Relaxed structures from a DFT study of a free-standing 1.85 nm thick (010) film of TiSi2 (Fddd); with a the shortest axis and c the longest, 27 atomic layers, both faces Si-terminated and cut 0.72 Å above the next Ti layer

They can include metastable forms, forms that only their symmetry keeps from distorting, and reference structures, such as a clean host or a free molecule. Many lattices were held, and may come from another functional.

A film (18 Si and 9 Ti atoms), relaxed in PBEsol:
27
Lattice="4.7813 0 0 2.3906 4.2622 0 0 0 32.9" pbc="T T F"
Si 1.443 2.433 7.758
Ti 2.331 0.09 8.333
Si 3.642 2.151 8.966
Si 7.115 4.255 9.483
Ti 5.936 2.129 10.367
Si 2.371 0.015 11.038
Si 3.56 2.142 11.645
Ti 4.75 0.007 12.323
Si 5.949 2.136 13.077
Si 2.361 0.006 13.714
Ti 3.559 2.136 14.419
Si 4.754 0.007 15.116
Si 5.948 2.14 15.75
Ti 2.363 0.011 16.455
Si 3.556 2.145 17.16
Si 4.752 0.015 17.794
Ti 5.948 2.149 18.491
Si 2.358 0.015 19.195
Si 3.555 2.146 19.833
Ti 4.747 0.014 20.585
Si 5.947 2.14 21.264
Si 2.367 0.004 21.871
Ti 3.542 2.152 22.543
Si 4.72 0.025 23.424
Si 1.249 2.129 23.942
Ti 4.718 4.191 24.576
Si 3.837 1.844 25.153

A film (18 Si and 9 Ti atoms), relaxed in PBEsol:
27
Lattice="4.7813 0 0 2.3906 4.2622 0 0 0 32.9" pbc="T T F"
Si 1.195 2.131 7.753
Ti 2.391 0 8.318
Si 3.586 2.131 8.958
Si 0 0 9.425
Ti 1.195 2.131 10.38
Si 2.391 0 11.022
Si 3.586 2.131 11.635
Ti 0 0 12.312
Si 1.195 2.131 13.073
Si 2.391 0 13.707
Ti 3.586 2.131 14.416
Si 0 0 15.109
Si 1.195 2.131 15.746
Ti 2.391 0 16.45
Si 3.586 2.131 17.154
Si 0 0 17.791
Ti 1.195 2.131 18.484
Si 2.391 0 19.193
Si 3.586 2.131 19.827
Ti 0 0 20.588
Si 1.195 2.131 21.265
Si 2.391 0 21.878
Ti 3.586 2.131 22.52
Si 0 0 23.475
Si 1.195 2.131 23.942
Ti 2.391 0 24.582
Si 3.586 2.131 25.147

A film (18 Si and 9 Ti atoms), relaxed in r2SCAN:
27
Lattice="4.7813 0 0 2.3906 4.2622 0 0 0 32.9" pbc="T T F"
Si 1.512 2.479 7.688
Ti 2.318 0.09 8.284
Si 3.623 2.148 8.955
Si 7.094 4.253 9.432
Ti 5.926 2.121 10.314
Si 2.37 0.013 11.025
Si 3.554 2.143 11.603
Ti 4.747 0.009 12.303
Si 5.947 2.136 13.063
Si 2.357 0.008 13.689
Ti 3.559 2.133 14.409
Si 4.754 0.006 15.123
Si 5.948 2.139 15.731
Ti 2.364 0.011 16.454
Si 3.557 2.144 17.177
Si 4.754 0.015 17.786
Ti 5.949 2.149 18.5
Si 2.357 0.013 19.22
Si 3.556 2.146 19.846
Ti 4.746 0.011 20.606
Si 5.943 2.139 21.306
Si 2.369 0.006 21.884
Ti 3.534 2.16 22.595
Si 4.702 0.028 23.477
Si 1.231 2.133 23.954
Ti 4.707 4.19 24.625
Si 3.901 1.801 25.221
